Relaxed surfaces of Ga5SbAs6Al4P2 (Imm2)

Miller indices refer to the conventional cell with roughly a = 4.0 Å, b = 36.2 Å, c = 5.7 Å. A slab's termination, or an adsorbate's site, needn't be the most stable one. Unless it was free, the lattice is the bulk crystal's, which may come from another functional.

A (100) slab (24 Al, 36 As, 30 Ga, 12 P and 6 Sb atoms), relaxed in r2SCAN:
108
Lattice="5.6707 0 0 0 36.1529 0 0 0 24.3192" pbc="T T F"
Sb 4.369 18.076 6.535
As 4.324 2.114 6.862
As 4.364 13.893 6.87
As 4.364 22.259 6.87
As 4.324 34.039 6.862
As 4.408 6.106 6.982
As 4.408 30.047 6.982
P 4.43 9.953 7.148
P 4.43 26.2 7.148
Ga 5.399 0 7.434
Ga 5.556 15.911 7.474
Ga 5.556 20.242 7.474
Ga 5.557 4.065 7.606
Ga 5.557 32.088 7.606
Al 5.535 11.923 7.652
Al 5.535 24.23 7.652
Al 5.608 8.056 7.755
Al 5.608 28.097 7.755
Ga 3.009 18.076 8.838
Ga 3.143 13.988 9.016
Ga 3.143 22.164 9.016
Sb 1.702 0 9.098
Ga 3.175 2.162 9.055
Al 3.13 6.131 9.092
Al 3.182 9.968 9.146
As 1.698 15.99 9.089
As 1.698 20.163 9.089
Al 3.182 26.185 9.146
Al 3.13 30.022 9.092
Ga 3.175 33.991 9.055
As 1.714 4.12 9.196
As 1.732 11.967 9.183
As 1.732 24.186 9.183
As 1.714 32.033 9.196
P 1.737 8.066 9.26
P 1.737 28.087 9.26
Sb 4.493 18.076 11.018
As 4.511 2.094 11.139
As 4.537 6.098 11.145
P 4.547 9.985 11.148
As 4.527 13.948 11.082
Ga 0.312 15.923 11.146
Ga 0.312 20.23 11.146
As 4.527 22.205 11.082
P 4.547 26.168 11.148
As 4.537 30.055 11.145
As 4.511 34.059 11.139
Ga 0.124 0 11.202
Ga 0.295 4.076 11.225
Al 0.343 8.085 11.223
Al 0.268 11.932 11.185
Al 0.268 24.221 11.185
Al 0.343 28.068 11.223
Ga 0.295 32.077 11.225
Al 3.103 6.144 13.134
Al 3.178 9.991 13.097
Ga 3.13 14.001 13.094
Ga 2.959 18.076 13.118
Ga 3.13 22.152 13.094
Al 3.178 26.161 13.097
Al 3.103 30.009 13.134
Ga 3.147 2.154 13.173
As 1.692 4.128 13.237
P 1.712 8.092 13.171
As 1.702 11.979 13.174
As 1.675 15.982 13.18
As 1.675 20.171 13.18
As 1.702 24.174 13.174
P 1.712 28.061 13.171
As 1.692 32.025 13.237
Ga 3.147 33.999 13.173
Sb 1.658 0 13.302
As 4.567 6.109 15.136
P 4.572 10.011 15.06
As 4.549 13.956 15.123
As 4.549 22.196 15.123
P 4.572 26.142 15.06
As 4.567 30.044 15.136
As 4.533 2.087 15.23
Al 0.346 8.108 15.173
Al 0.295 11.945 15.228
Sb 4.537 18.076 15.221
Al 0.295 24.207 15.228
Al 0.346 28.045 15.173
As 4.533 34.066 15.23
Ga 0.307 4.088 15.303
Ga 0.339 15.914 15.264
Ga 0.339 20.238 15.264
Ga 0.307 32.065 15.303
Ga 0.174 0 15.481
Al 2.773 10.02 16.564
Al 2.773 26.133 16.564
Al 2.7 6.153 16.668
Ga 2.722 14.011 16.713
Ga 2.722 22.141 16.713
Al 2.7 30 16.668
Ga 2.721 2.166 16.846
Ga 2.721 33.987 16.846
Ga 2.563 18.076 16.885
P 1.595 8.123 17.171
P 1.595 28.03 17.171
As 1.572 11.971 17.337
As 1.572 24.182 17.337
As 1.529 4.183 17.45
As 1.529 31.97 17.45
As 1.489 15.962 17.457
As 1.489 20.191 17.457
Sb 1.534 0 17.784

A (192) slab (24 Al, 36 As, 30 Ga, 12 P and 6 Sb atoms), relaxed in r2SCAN with the first 36 atoms held:
108
Lattice="9.8316 0 0 0.0144 20.8661 0 0 0 24.5426" pbc="T T F"
Al 3.392 11.392 11.213
As 5.858 11.42 11.242
As 2.574 13.708 11.21
Ga 0.12 13.755 11.245
Ga 6.678 15.994 11.203
As 9.122 16.065 11.221
Ga 3.289 18.55 11.153
As 2.557 0.026 11.331
Ga 6.666 2.32 11.335
As 5.853 4.649 11.348
P 2.578 6.931 11.329
Al 6.714 9.106 11.307
P 9.134 9.137 11.264
Sb 5.852 18.475 11.282
Ga 0.113 0.078 11.383
As 9.12 2.373 11.359
Al 3.387 4.688 11.358
Al 0.158 6.909 11.377
Al 0.111 10.235 13.219
As 2.577 10.263 13.248
As 9.125 12.551 13.217
Ga 3.398 14.837 13.209
As 5.842 14.908 13.227
Ga 9.84 17.393 13.16
Ga 3.386 1.163 13.342
P 9.129 5.774 13.335
Al 3.434 7.949 13.314
P 5.854 7.98 13.27
Ga 6.671 12.598 13.251
Sb 2.571 17.318 13.288
As 9.122 19.736 13.337
As 5.84 1.216 13.365
Al 0.107 3.531 13.364
As 2.572 3.492 13.355
Al 6.709 5.752 13.384
Ga 6.678 19.787 13.39
Sb 2.863 0.21 6.813
As 2.687 13.794 7.044
As 9.231 16.125 6.967
As 5.974 18.501 6.957
As 9.183 2.609 7.062
As 5.904 4.815 7.127
As 2.637 7.1 7.159
P 5.854 11.429 7.21
P 9.11 9.267 7.268
Ga 0.375 0.472 7.513
Ga 3.658 18.689 7.597
Al 0.364 14.016 7.68
Ga 6.93 16.381 7.666
Ga 6.864 2.697 7.771
Ga 3.586 4.979 7.794
Al 0.309 7.269 7.819
Al 3.616 11.685 7.805
Al 6.864 9.452 7.879
Al 6.635 12.52 9.15
Ga 0.104 17.134 9.11
Ga 6.598 19.667 9.062
As 5.837 14.849 9.203
Ga 3.377 14.883 9.163
As 2.559 17.223 9.189
Sb 9.19 19.666 9.194
As 5.832 1.147 9.315
Ga 3.374 1.175 9.267
Ga 0.079 3.457 9.268
Al 6.625 5.785 9.283
Al 3.383 8.031 9.324
Al 0.104 10.234 9.261
P 2.52 10.254 9.31
As 9.1 12.551 9.259
As 2.54 3.485 9.371
As 9.092 5.767 9.381
P 5.798 8.014 9.386
P 2.583 6.835 15.249
As 9.115 9.094 15.225
As 5.844 11.39 15.232
As 2.546 13.718 15.24
As 9.102 2.297 15.337
P 5.859 4.601 15.309
Al 0.166 6.809 15.325
Al 6.64 9.064 15.277
Ga 3.378 11.4 15.336
Ga 0.091 13.62 15.306
Sb 9.052 16.108 15.312
Al 6.637 2.35 15.426
Al 3.445 4.617 15.403
Ga 6.455 16.099 15.356
As 5.82 18.508 15.355
Ga 0.099 20.832 15.412
As 2.552 20.863 15.361
Ga 3.376 18.547 15.501
Al 0.424 3.811 16.822
Al 6.989 6.022 16.784
Al 3.633 8.27 16.775
Ga 0.366 10.557 16.817
Al 3.6 1.563 16.861
Ga 6.913 12.81 16.872
Ga 3.428 15.26 16.899
Ga 6.893 20.027 16.904
Ga 0.336 17.766 16.97
P 9.247 5.829 17.341
P 2.671 3.618 17.4
As 5.954 8.097 17.441
As 5.91 1.304 17.532
As 2.682 10.376 17.484
As 9.248 12.66 17.495
As 2.644 17.459 17.602
As 9.215 19.902 17.589
Sb 5.867 15.05 17.758
